Relaxed structures: Co3Y on amorphous SiO2

The learned potential PET-MAD made the oxide and the electrode by melting and quenching. DFT then relaxed the atoms toward forces of 0.1 eV/Å.

A periodic stack of oxide and electrode (Co55O68Si34Y18), relaxed in r2SCAN:
175
Lattice="10.5 0 0 0 10.5 0 0 0 25.7607" pbc="T T T"
O 1.249 3.22 0.045
Si 4.958 1.223 0.091
Si 1.725 7.377 0.244
O 5.914 7.862 0.241
O 3.567 1.992 0.267
O 8.38 8.952 0.407
O 1.31 5.818 0.459
Si 4.495 8.627 0.524
O 7.921 3.253 0.688
Si 2.317 2.594 1.061
Si 7.287 7.991 1.097
O 6.01 1.498 1.296
O 8.006 6.54 1.378
O 1.306 8.306 1.498
Si 7.394 2.175 1.817
O 1.564 1.422 1.871
O 8.498 1.008 2.104
O 2.843 3.709 2.105
O 4.271 8.749 2.126
O 6.839 8.48 2.578
Si 8.259 6.072 2.885
Si 1.066 8.791 3.039
O 10.03 9.39 2.997
O 9.353 4.837 3.182
O 7.075 2.878 3.267
Si 5.393 8.842 3.277
Si 9.24 0.272 3.365
Si 1.437 1.153 3.464
O 1.914 10.087 3.618
Si 3.093 3.618 3.701
O 6.907 5.743 3.737
O 5.613 10.345 3.83
O 10.393 1.266 3.936
O 9.124 7.051 3.932
O 1.481 7.498 3.945
O 4.604 3.161 3.977
O 2.213 2.343 4.254
O 2.809 5.09 4.288
O 4.96 7.916 4.508
O 8.18 0.034 4.55
Si 6.071 2.928 4.551
Si 9.711 5.656 4.581
Si 2.022 6.341 4.996
Si 6.652 0.103 5.061
O 0.575 5.557 5.387
Si 7.025 5.555 5.371
O 6.272 1.623 5.492
O 6.273 4.139 5.665
O 8.619 5.233 5.742
Si 5.304 8.041 6.15
O 6.448 9.402 6.134
O 6.523 6.802 6.218
O 2.695 6.872 6.295
Y 10.068 4.766 7.729
Y 0.736 10.475 8.299
Y 5.668 3.598 8.439
Y 3.324 7.381 8.371
Y 7.341 8.715 8.364
Co 8.564 2.422 8.611
Co 6.666 1.01 8.818
Co 4.72 10.166 9.118
Co 2.545 2.122 9.395
Co 0.644 6.789 9.358
Co 0.23 2.533 9.55
Co 1.861 4.461 9.46
Co 8.789 0.446 9.696
Co 8.912 6.492 9.662
Co 6.608 6.184 9.755
Co 8.232 4.263 9.89
Co 9.69 8.802 10.014
Co 5.325 8.306 10.342
Co 2.748 10.448 10.267
Co 4.737 1.68 10.42
Co 3.799 3.862 10.517
Co 4.446 6.087 10.645
Co 1.456 8.568 10.61
Co 10.45 4.653 10.732
Co 7.294 2.246 10.769
Co 0.382 0.451 10.906
Co 6.436 10.423 10.873
Co 5.992 4.267 11.019
Co 2.103 6.027 11.207
Co 9.478 2.322 11.573
Co 10.346 6.829 11.571
Co 3.45 8.061 11.673
Y 7.641 7.786 11.79
Co 8.489 0.041 11.936
Co 4.374 10.223 11.964
Y 1.942 2.706 12.152
Co 10.319 9.102 12.35
Co 2.023 10.127 12.576
Y 8.271 4.552 12.833
Co 1.565 7.595 12.995
Y 5.605 2.241 13.09
Co 0.665 5.327 13.217
Co 10.486 0.784 13.29
Y 4.105 5.696 13.44
Co 8.286 1.539 13.632
Co 9.839 7.349 13.89
Co 3.188 8.787 14.097
Co 3.626 0.63 14.234
Co 10.171 2.953 14.228
Y 5.87 9.184 14.21
Co 8.773 9.554 14.216
Co 7.751 6.741 14.553
Co 0.807 9.376 14.622
Co 1.614 1.561 14.751
Co 1.602 4.065 14.924
Co 9.691 5.366 15.086
Co 3.553 2.803 15.275
Co 7.672 3.009 15.355
Co 7.417 0.554 15.535
Co 5.868 6.318 15.685
Co 3.925 7.366 15.674
Co 5.354 1.443 15.779
Co 5.549 3.941 15.954
Y 1.286 6.814 15.972
Co 3.452 5.078 16.072
Y 10.009 0.789 16.268
Co 7.692 5.055 16.446
Co 9.627 3.583 16.477
Y 8.27 8.138 16.553
Y 3.186 10.084 16.684
Y 1.898 3.29 17.492
Y 7.115 2.286 17.852
Y 4.869 6.289 18.145
O 2.896 10.354 19.123
Si 4.002 9.036 19.624
O 7.323 0.626 19.908
O 2.626 2.383 19.921
O 9.345 9.207 19.898
O 4.191 4.576 20.036
Si 2.378 0.796 20.333
O 5.385 6.843 20.261
O 5.092 10.147 20.316
O 5.229 2.296 20.414
O 0.834 0.45 20.612
Si 3.862 3.14 20.723
Si 8.057 9.871 20.699
Si 5.935 0.9 20.793
Si 4.8 5.696 21.142
O 3.219 8.658 21.1
Si 10.324 9.815 21.109
O 7.04 8.786 21.319
O 3.202 0.639 21.743
O 9.043 0.038 21.84
O 5.876 4.837 22.088
O 3.479 5.96 22.098
O 0.424 8.694 22.102
O 6.551 1.05 22.291
O 3.405 3.385 22.263
Si 3.483 9.624 22.373
Si 6.366 8.487 22.79
O 4.985 9.366 22.977
Si 3.216 4.756 23.166
O 5.912 7.015 23.231
Si 5.891 5.443 23.621
O 2.356 9.552 23.56
O 7.651 8.756 23.73
Si 0.844 8.958 23.659
Si 7.004 1.594 23.752
O 7.949 2.909 23.757
O 1.743 4.811 23.823
O 4.45 4.936 24.244
O 10.133 9.82 24.337
O 5.596 1.843 24.503
O 7.104 5.109 24.636
O 0.933 7.672 24.616
O 7.843 0.585 24.694
Si 8.558 9.651 24.708
O 9.725 4.578 24.926
Si 8.214 3.956 24.988
Si 0.841 4.643 25.181
O 3.299 7.705 25.712
O 4.633 10.137 25.715

A periodic stack of oxide and electrode (Co55O68Si34Y18), relaxed in r2SCAN:
175
Lattice="10.5 0 0 0 10.5 0 0 0 26.0607" pbc="T T T"
O 3.555 10.351 0.024
O 1.166 5.401 0.113
O 2.549 3.159 0.523
O 5.12 8.318 0.638
Si 6.514 7.571 0.917
O 7.715 8.658 0.959
O 9.905 7.21 1.136
Si 4.055 9.386 1.206
Si 0.371 5.939 1.454
O 9.923 9.865 1.644
O 2.778 8.529 1.701
Si 9.098 8.482 1.773
O 1.53 0.966 1.898
Si 2.361 2.386 1.961
O 10.005 4.694 2.038
O 6.402 6.698 2.274
O 9.758 2.046 2.429
O 4.783 10.231 2.366
Si 0.036 0.609 2.469
O 3.785 2.103 2.628
O 1.401 6.472 2.59
Si 2.62 7.473 2.922
O 1.506 3.337 2.954
Si 10.384 3.446 3.014
O 3.943 6.56 3.078
O 8.627 8.236 3.296
Si 4.503 0.901 3.461
Si 5.453 6.819 3.602
O 10.491 0.121 4.025
O 5.833 1.541 4.08
O 2.389 8.361 4.243
O 8.842 5.89 4.365
O 5.6 8.234 4.44
O 3.512 0.281 4.591
O 9.973 3.651 4.561
Si 8.853 7.458 4.688
O 7.41 3.562 4.843
O 5.868 5.939 4.912
Si 8.698 4.485 5.194
O 10.202 8.177 5.247
Si 6.604 2.231 5.346
Si 2.893 9.47 5.326
Si 10.483 9.777 5.385
O 7.69 1.136 5.858
Si 6.051 7.383 5.876
O 7.753 7.663 5.882
O 1.466 9.939 6.048
O 5.552 2.6 6.516
O 3.71 8.867 6.519
O 9.604 10.303 6.646
O 8.887 4.821 6.757
Si 8.152 0.493 7.327
Y 4.101 3.664 7.724
Y 10.129 3.662 8.164
Y 7.99 6.906 8.304
Y 4.235 7.931 8.323
Co 6.087 1.724 8.402
Y 0.758 9.898 8.4
Co 4.071 0.576 8.713
Co 6.72 9.972 8.897
Co 0.977 6.479 9.11
Co 8.258 1.65 9.244
Co 2.219 1.769 9.37
Co 3.079 5.594 9.623
Co 6.63 3.595 9.68
Co 5.393 5.509 9.65
Co 8.854 9.975 9.82
Co 0.062 1.563 10.171
Co 1.674 3.83 10.287
Co 9.777 7.839 10.266
Co 8.736 3.575 10.44
Co 9.847 5.495 10.389
Co 4.94 9.852 10.403
Co 2.574 10.231 10.466
Co 5.967 7.591 10.583
Co 1.758 7.993 10.574
Co 7.536 5.749 10.779
Y 4.43 2.295 10.894
Co 6.831 0.626 11.028
Co 7.853 8.608 11.485
Co 1.368 5.848 11.562
Co 3.807 8.319 11.624
Co 8.893 1.503 11.697
Co 1.723 1.901 11.793
Co 10.43 3.394 12.037
Y 4.216 5.569 12.119
Y 10.492 9.788 12.299
Co 5.83 9.383 12.548
Y 7.225 3.484 12.739
Co 6.744 6.832 12.788
Co 1.966 7.652 12.944
Co 1.916 4.096 13.097
Y 9.518 6.327 13.101
Co 7.628 0.297 13.202
Y 3.136 10.359 13.383
Co 5.544 1.344 13.485
Co 3.669 2.799 13.744
Co 9.382 1.83 13.957
Co 7.7 8.565 14.025
Co 1.3 2.021 14.153
Co 10.34 3.932 14.416
Co 6.065 5.321 14.417
Co 1.643 5.916 14.399
Y 4.787 7.758 14.713
Co 3.753 5.033 14.864
Co 0.282 0.153 15.015
Co 1.537 8.403 15.148
Co 6.035 10.201 15.092
Co 7.176 1.881 15.249
Co 9.703 8.363 15.239
Co 5.37 3.28 15.255
Co 8.114 4.089 15.323
Co 7.76 6.46 15.31
Co 8.489 10.443 15.377
Co 3.899 1.166 15.511
Co 2.809 6.728 16.262
Y 2.308 3.484 16.414
Co 3.335 9.501 16.378
Co 1.781 0.761 16.6
Y 10.336 5.985 16.595
Y 9.653 2.114 16.777
Y 7.637 8.539 16.993
Co 0.199 9.446 16.995
Y 5.761 5.274 17.138
Y 5.596 1.067 17.386
O 0.258 4.115 17.943
Si 1.108 0.796 18.725
O 10.412 1.956 19.288
Si 10.195 3.562 19.352
O 8.521 3.654 19.383
O 0.49 9.892 19.518
O 6.045 4.986 19.635
O 4.909 0.338 19.691
O 2.291 1.38 19.789
O 0.243 7.175 19.997
O 4.475 2.921 20.11
Si 3.767 1.475 20.29
Si 7.568 4.59 20.287
O 0.185 4.531 20.6
Si 0.336 8.73 20.603
O 8.457 5.875 20.68
Si 5.274 4.095 20.887
Si 10.086 6.012 20.949
Si 4.952 10.151 21.226
O 4.235 8.712 21.35
O 6.775 3.766 21.489
O 9.427 8.792 21.472
O 1.593 8.791 21.634
O 3.939 0.84 21.783
O 4.256 4.698 21.961
O 6.356 10.213 22.003
Si 2.969 8.393 22.361
O 10.227 6.562 22.487
O 2.941 6.821 22.729
Si 9.291 7.881 22.842
O 10.423 1.037 23.032
O 7.866 7.193 23.202
Si 3.901 5.635 23.27
O 5.334 6.293 23.639
O 3.221 9.254 23.7
Si 6.433 10.271 23.654
O 7.904 0.349 24.04
O 9.724 8.964 23.989
Si 9.521 0.096 24.089
O 5.135 0.605 24.173
O 2.418 1.188 24.202
Si 6.559 7.207 24.17
O 6.178 8.778 24.199
Si 0.863 1.628 24.29
O 3.125 4.795 24.439
Si 3.593 0.117 24.507
O 0.927 3.236 24.551
O 10.379 0.771 25.34
Si 1.955 4.171 25.444
O 6.84 6.665 25.664

A periodic stack of oxide and electrode (Co55O68Si34Y18), relaxed in r2SCAN:
175
Lattice="10.5 0 0 0 10.5 0 0 0 26.317" pbc="T T T"
Si 2.674 5.101 0.167
O -0.001 9.658 0.179
O 1.11 5.229 0.635
O 0.478 1.661 0.719
Si 0.171 6.547 0.827
Si 1.385 9.184 0.898
O 3.558 4.266 1.256
O 6.112 8.276 1.328
Si 3.695 2.64 1.384
O 1.129 7.699 1.433
O 9.458 6.436 1.878
O 5.078 2.043 1.972
O 1.642 10.23 2.093
Si 1.127 1.272 2.164
O 2.459 2.173 2.335
O 6.846 10.495 2.564
Si 6.546 8.884 2.754
Si 5.999 1.3 3.077
O 10.485 1.439 3.298
O 7.873 8.073 3.294
Si 9.037 6.918 3.368
O 6.906 2.468 3.746
O 5.201 8.738 3.672
O 8.512 5.545 4.046
O 5.107 0.715 4.29
O 10.356 7.33 4.264
O 4.097 4.375 4.648
Si 4.489 9.773 4.717
Si 10.104 1.844 4.833
O 10.189 3.483 4.843
O 2.88 10.11 4.765
Si 9.129 4.649 5.238
Si 7.255 2.556 5.34
O 8.573 1.526 5.389
O 1.953 5.988 5.424
O 0.745 1.09 5.712
O 3.158 2.107 5.676
Si 3.493 5.524 5.691
Si 0.544 6.794 5.665
Si 4.281 3.223 5.819
O 4.447 6.792 5.794
Si 2.332 0.719 5.876
O 7.838 3.958 5.896
O 5.759 2.559 6.083
O 9.925 5.669 6.238
O 4.931 9.309 6.204
O 0.532 7.854 6.849
O 3.729 4.372 6.955
Si 4.926 7.756 7.096
O 2.692 0.153 7.319
Y 9.201 6.954 8.256
Y 4.944 10.478 8.321
Y 1.658 9.052 8.405
Co 6.593 7.908 8.514
Co 4.151 7.56 9.189
Y 3.796 4.523 9.335
Co 7.699 9.649 9.385
Co 7.282 1.526 9.636
Co 6.96 3.861 9.56
Co 6.175 6.203 9.915
Co 9.419 0.727 9.991
Y 10.384 3.376 10.184
Co 2.072 6.926 10.187
Co 9.962 8.971 10.258
Co 8.386 5.305 10.511
Co 1.359 0.605 10.639
Co 3.649 1.053 10.58
Co 8.117 7.55 10.682
Co 5.847 8.491 10.682
Co 3.517 9.264 10.718
Co 5.336 2.719 10.789
Co 10.402 6.61 10.902
Co 5.869 0.271 11.017
Co 1.72 4.961 11.439
Co 1.44 8.817 11.662
Co 7.931 9.815 11.674
Co 2.741 2.802 11.766
Co 6.429 4.716 11.757
Y 4.06 6.574 12.006
Co 10.164 0.099 12.062
Y 7.673 2.204 12.325
Co 9.664 8.171 12.559
Co 2.524 0.289 12.724
Co 4.699 1.401 12.738
Co 4.691 9.407 12.699
Co 4.756 3.719 13
Y 9.258 5.183 13.097
Y 6.986 7.527 13.287
Co 2.591 4.358 13.538
Y 0.413 2.143 13.73
Co 6.469 10.448 13.706
Y 1.335 6.713 13.87
Co 0.625 9.539 13.892
Co 8.763 10.007 13.892
Co 2.858 8.854 14.067
Co 6.459 4.687 14.261
Co 3.218 2.241 14.407
Co 4.208 6.089 14.605
Co 4.346 0.186 14.756
Co 5.86 2.192 14.805
Co 8.206 3.395 14.944
Co 9.474 7.987 15.026
Co 4.902 8.271 14.994
Co 1.995 0.321 15.323
Co 7.911 1.196 15.269
Co 4.455 4.042 15.49
Co 10.214 4.232 15.662
Co 2.117 4.259 15.795
Co 8.506 5.995 15.787
Co 6.213 6.389 15.835
Co 9.881 10.241 15.94
Co 1.178 8.548 16.086
Co 1.259 2.212 16.341
Y 6.999 9.335 16.299
Co 0.441 6.288 16.377
Co 3.38 9.339 16.42
Co 9.514 2.01 16.702
Y 3.252 6.604 16.984
Y 4.055 1.853 17.163
Y 6.903 3.8 17.217
Y 9.588 7.638 17.994
Y 1.088 0.039 18.073
Y 0.498 4.072 18.214
Si 8.781 1.883 18.687
O 5.578 2.252 18.841
O 0.224 9.051 19.442
O 7.78 1.163 19.816
O 9.852 2.677 19.829
Si 6.2 1.456 20.095
O 5.493 10.486 20.39
O 0.856 4.416 20.859
O 10.492 6.931 20.907
Si 0.158 8.579 20.954
Si 10.27 3.196 21.26
O 6.075 2.249 21.552
O 9.325 9.232 21.577
Si 0.943 5.851 21.67
O 2.438 6.482 21.729
O 4.139 8.591 21.749
O 1.491 8.908 21.833
Si 5.348 9.672 21.788
O 0.436 1.992 22.105
O 6.731 8.874 22.129
O 9.141 3.9 22.198
Si 2.751 7.99 22.312
Si 8.241 8.917 22.715
O 5.055 0.288 22.95
Si 5.689 1.799 23.06
O 0.383 5.559 23.165
O 8.705 7.518 23.383
Si 9.717 4.498 23.613
Si 0.758 2.016 23.695
O 2.343 2.102 23.814
O 4.728 2.868 23.798
O 8.357 10.045 23.845
O 2.755 7.876 23.915
O 6.941 1.694 24.092
O 10.458 3.273 24.367
O 0.306 0.715 24.498
O 8.592 5.211 24.513
Si 3.419 2.845 24.736
Si 8.684 6.814 24.835
Si 7.594 0.476 24.911
O 2.848 4.322 25.069
O 4.962 8.171 25.231
Si 3.386 7.944 25.393
O 7.432 7.426 25.624
O 10.041 6.973 25.708
O 6.596 10.038 25.753
Si 10.219 0.671 26.003
O 8.663 1.063 25.966
Si 6.294 8.482 26.066
O 3.617 2.082 26.163
O 3.228 6.583 26.238
O 2.653 9.143 26.205

A periodic stack of oxide and electrode (Co55O68Si34Y18), relaxed in r2SCAN:
175
Lattice="10.5 0 0 0 10.5 0 0 0 26.0516" pbc="T T T"
O 3.696 8.553 0.009
Si 4.85 5.209 0.379
O 0.239 2.585 0.533
O 8.872 4.482 0.605
O 8.579 9.143 0.616
O 2.78 1.953 0.774
O 7.29 2.427 0.835
O 0.873 5.082 1.165
Si 10.232 3.939 1.278
O 4.255 4.051 1.296
O 4.861 6.561 1.26
Si 3.793 7.761 1.456
Si 3.793 2.623 1.827
O 2.337 7.177 1.836
O 10.196 7.358 1.78
O 5.074 1.649 1.964
Si 9.39 8.751 1.957
Si 0.958 6.409 2.114
Si 6.588 2.118 2.264
O 10.448 9.909 2.33
O 4.304 8.715 2.636
O 9.964 3.687 2.873
O 6.548 3.51 3.146
O 8.235 8.653 3.065
O 7.348 1.007 3.174
O 3.119 2.928 3.255
O 0.835 5.81 3.631
O 1.484 1.02 3.658
Si 0.378 10.349 3.847
Si 0.104 4.453 4.159
Si 4.641 8.98 4.195
O 4.677 0.094 4.37
Si 2.18 2.263 4.385
Si 7.718 8.039 4.45
O 9.622 0.641 4.513
O 8.012 6.461 4.451
Si 8.104 1.069 4.633
O 6.122 8.414 4.617
Si 6.683 3.395 4.76
O 0.756 9.137 4.778
O 1.167 3.446 4.904
O 8.115 2.666 5.045
O 3.622 8.264 5.206
O 5.456 2.51 5.318
O 9.649 4.811 5.427
Si 4.574 1.162 5.588
O 3.045 1.75 5.646
O 6.79 4.708 5.676
O 8.375 8.659 5.765
Si 8.233 5.689 5.925
O 7.408 0.519 5.965
Y 10.386 8.775 6.733
Si 3.338 7.706 6.768
O 4.909 0.439 6.965
Y 6.565 9.248 7.11
Y 0.638 4.659 7.418
Y 8.444 1.799 7.658
Y 5.759 4.812 7.838
Co 0.869 1.137 7.945
Co 3.194 5.8 8.019
Co 8.316 6.441 7.994
Co 1.723 7.505 8.297
Co 4.429 7.874 8.745
Y 3.764 1.081 8.755
Co 2.962 3.868 9.132
Co 10.25 6.723 9.093
Co 1.835 9.623 9.107
Co 8.63 4.622 9.292
Co 6.519 7.118 9.259
Co 10.116 10.3 9.316
Co 8.481 8.594 9.407
Co 7.112 2.939 9.849
Co 7.942 0.421 9.92
Co 6.231 9.331 9.912
Y 0.238 2.588 10.137
Co 1.785 5.765 10.087
Co 4.178 5.729 10.17
Co 4.808 3.314 10.407
Co 2.873 7.981 10.427
Co 6.43 5.149 10.629
Co 5.798 1.124 10.652
Co 8.402 6.595 10.674
Co 4.16 9.819 10.825
Co 10.418 5.254 11.15
Co 1.747 0.134 11.256
Co 5.192 7.576 11.276
Y 0.304 8.178 11.454
Co 9.828 0.366 11.611
Co 8.237 1.962 11.636
Co 8.338 4.279 11.665
Co 3.746 1.298 11.93
Y 2.63 3.925 12.224
Co 3.064 6.642 12.234
Co 4.939 5.228 12.47
Y 7.381 9.246 12.502
Co 7.057 6.243 12.6
Co 9.311 6.223 12.983
Y 5.991 2.676 13.057
Co 1.135 6.224 13.444
Y 3.201 9.148 13.377
Co 1.865 1.135 13.465
Y 10.232 3.202 13.599
Co 5.3 7.379 13.584
Co 8.407 0.99 13.72
Co 0.008 10.27 13.704
Co 7.884 4.526 14.011
Co 10.211 8.053 14.42
Co 3.488 6.193 14.505
Co 4.018 1.444 14.729
Co 3.812 3.825 14.666
Co 5.775 5.425 14.726
Co 7.829 7.08 14.72
Co 6.573 0.896 15.136
Co 1.663 4.756 15.249
Co 9.979 5.652 15.24
Co 8.635 9.702 15.213
Co 1.809 2.408 15.409
Co 8.013 2.703 15.513
Co 10.003 1.208 15.579
Co 1.586 7.147 15.59
Y 5.838 8.604 15.826
Y 1.599 10.2 16.124
Co 7.868 5.013 16.209
Y 5.494 3.257 16.558
Y 9.402 7.554 16.982
Y 10.221 3.583 17.136
O 5.035 3.716 18.844
O 10.45 3.113 19.807
O 2.737 2.062 19.937
O 7.592 3.012 19.859
Si 3.824 3.33 19.972
Si 6.214 3.869 20.084
O 2.537 4.38 20.108
O 9.227 0.898 20.405
Si 1.512 3.105 20.436
O 0.087 8.98 20.366
Si 9.014 2.504 20.513
O 6.542 5.401 20.498
O 8.708 6.889 20.677
O 5.033 3.284 21.111
Si 9.766 7.913 21.347
Si 9.96 10.252 21.27
Si 7.437 6.28 21.529
O 1.287 2.923 22.018
O 8.88 2.885 22.062
O 8.973 9.19 22.053
O 6.678 7.537 22.217
O 0.459 0.389 22.375
O 0.173 7.112 22.416
O 7.984 5.301 22.69
O 2.373 5.047 22.944
Si 8.768 3.997 23.233
Si 1.306 3.892 23.307
O 10.29 4.389 23.596
O 3.349 7.38 23.613
Si 6.338 8.379 23.568
O 4.977 9.334 23.565
Si 0.604 10.439 23.947
Si 0.433 7.528 23.984
O 1.21 8.95 23.976
Si 2.756 6.007 24.18
O 7.449 9.288 24.239
O 7.976 3.364 24.478
Si 4.299 8.242 24.594
O 1.89 3.304 24.679
O 5.715 7.376 24.711
O 9.506 7.742 24.693
O 9.66 10.438 24.654
O 1.308 6.45 24.8
O 1.53 0.851 24.861
Si 8.788 9.152 25.089
O 3.796 5.37 25.209
Si 1.59 2.166 25.785
Si 7.583 3.76 26.006
O 6.326 4.763 25.958

A periodic stack of oxide and electrode (Co55O68Si34Y18), relaxed in r2SCAN:
175
Lattice="10.5 0 0 0 10.5 0 0 0 25.3847" pbc="T T T"
Si 0.796 6.38 0.202
O 1.456 2.185 0.375
Si 0.473 3.486 0.508
O 7.496 10.037 0.585
O 4.999 8.435 0.816
O 0.927 10.139 0.931
O 0.917 4.955 0.982
Si 5.503 5.42 1.155
O 0.575 7.545 1.307
O 6.779 6.473 1.403
O 9.793 3.037 1.538
O 4.079 6.143 1.454
Si 1.229 8.886 1.931
Si 4.167 7.697 1.995
O 2.775 8.494 2.149
Si 7.588 10.19 2.17
O 5.997 4.501 2.441
O 9.072 0.226 2.54
O 6.476 0.812 2.535
O 8.67 5.069 2.671
Si 7.185 5.62 2.752
Si 9.419 3.696 2.962
O 7.284 8.91 3.133
O 4.934 7.644 3.4
O 0.607 9.366 3.366
O 0.746 1.552 3.496
Si 10.293 0.249 3.601
O 8.477 2.7 3.846
O 0.243 4.063 3.803
Si 5.797 0.816 3.989
O 7.067 6.47 4.109
Si 6.365 7.968 4.118
O 2.697 3.221 4.224
O 4.866 10.034 4.23
O 5.016 2.181 4.255
Si 1.135 2.863 4.418
O 9.59 0.527 5.081
O 7.048 0.812 5.087
Si 8.407 1.72 5.123
Si 3.638 2.21 5.087
O 2.875 0.774 5.208
Si 3.754 9.83 5.565
O 6.347 8.299 5.696
O 0.923 2.774 6.011
O 8.587 2.432 6.524
O 3.887 2.863 6.553
O 4.739 0.062 6.71
Y 6.78 10.05 7.168
Y 5.586 6.803 7.321
Y 10.425 1.326 7.426
Y 2.158 4.192 7.456
Co 2.82 7.903 7.769
Si 5.096 2.892 7.88
Co 9.461 7.707 7.881
Y 7.86 3.76 8.22
Y 3.488 0.109 8.552
Co 0.873 8.689 8.618
Co 9.097 9.707 8.977
Co 4.725 4.653 9.087
Co 6.258 1.482 9.285
Co 9.365 5.904 9.321
Co 1.139 6.422 9.278
Co 7.649 7.693 9.309
Co 10.451 3.87 9.539
Co 3.52 6.581 9.471
Co 5.17 8.492 9.488
Co 1.524 2.237 9.563
Co 0.644 0.035 9.823
Co 8.614 1.445 9.874
Co 3.839 2.587 9.923
Co 6.961 9.935 9.948
Co 2.351 4.495 10.058
Co 5.976 6.215 10.118
Co 2.509 8.689 10.411
Co 2.473 1.005 11.21
Co 7.999 5.897 11.184
Y 9.837 8.136 11.212
Y 6.432 3.3 11.298
Co 9.166 3.305 11.442
Co 4.27 4.913 11.438
Co 4.464 7.527 11.423
Co 10.272 5.347 11.509
Co 10.46 1.358 11.559
Co 6.778 8.091 11.615
Co 1.106 3.396 11.744
Y 4.881 0.024 11.876
Co 3.369 2.923 12.163
Co 1.199 9.925 12.183
Y 2.185 6.274 12.291
Y 8.12 0.339 12.433
Co 5.967 5.879 12.538
Co 3.06 8.793 12.823
Co 8.482 4.811 13.187
Co 1.532 1.759 13.356
Co 9.629 2.452 13.647
Co 7.67 7.16 13.604
Co 5.124 7.764 13.637
Co 5.055 3.457 13.665
Co 9.938 6.595 13.703
Co 0.394 4.292 13.776
Co 7.385 2.89 14.023
Co 0.878 8.334 13.954
Co 10.47 0.128 14.056
Co 3.707 1.543 14.184
Co 2.698 4.009 14.204
Co 5.983 1.109 14.32
Co 6.796 9.338 14.295
Co 4.287 5.672 14.546
Co 9.101 8.789 14.457
Co 6.592 5.084 14.552
Co 2.251 10.23 14.588
Co 4.536 9.771 14.839
Co 1.438 6.079 14.884
Co 3.172 7.809 14.986
Y 8.368 0.853 15.877
Y 1.294 2.28 16.003
Y 9.008 4.879 15.989
Y 5.21 3.057 16.175
Y 6.309 7.272 16.205
Y 0.731 8.635 16.47
Y 2.812 5.655 16.977
O 7.391 5.893 17.613
Si 9.478 2.601 17.822
O 1.583 7.254 18.032
O 0.82 2.731 18.268
O 9.147 4.215 18.403
Si 7.989 5.24 18.957
Si 1.957 7.248 19.585
O 2.338 0.927 19.687
Si 1.29 2.207 19.733
O 2.913 5.883 19.746
O 8.695 6.438 19.776
O 9.51 8.978 19.844
O 6.93 4.448 19.925
O 2.673 8.685 19.92
O 10.396 1.486 20.238
O 0.669 6.998 20.511
O 1.941 3.475 20.589
Si 9.622 7.481 20.557
Si 2.277 10.095 20.633
Si 9.877 10.442 20.573
O 4.504 3.986 20.845
Si 3.033 4.685 20.9
O 8.433 0.226 21.233
Si 6.101 3.776 21.151
O 0.772 9.936 21.263
O 6.547 2.198 21.356
O 3.197 10.341 21.936
Si 7.744 1.388 22.115
O 9.186 7.372 22.098
O 2.817 5.538 22.293
O 8.913 2.449 22.52
O 6.396 4.495 22.555
O 2.128 8.17 22.913
Si 2.546 9.721 23.293
Si 2.86 6.772 23.37
O 7.355 0.65 23.517
Si 8.911 7.213 23.677
O 4.38 7.183 23.783
O 1.393 0.203 23.853
O 6.193 8.95 23.929
O 7.683 6.19 23.968
Si 9.161 2.688 24.098
Si 6.927 4.757 24.051
O 8.725 8.763 24.13
O 10.392 3.696 24.381
O 3.682 9.66 24.424
Si 7.491 9.774 24.392
O 10.137 6.567 24.492
O 7.83 3.501 24.594
Si 4.821 8.525 24.604
O 9.702 1.274 24.804
O 2.174 6.385 24.762
O 5.644 4.807 25.06
Si 0.744 0.804 25.208
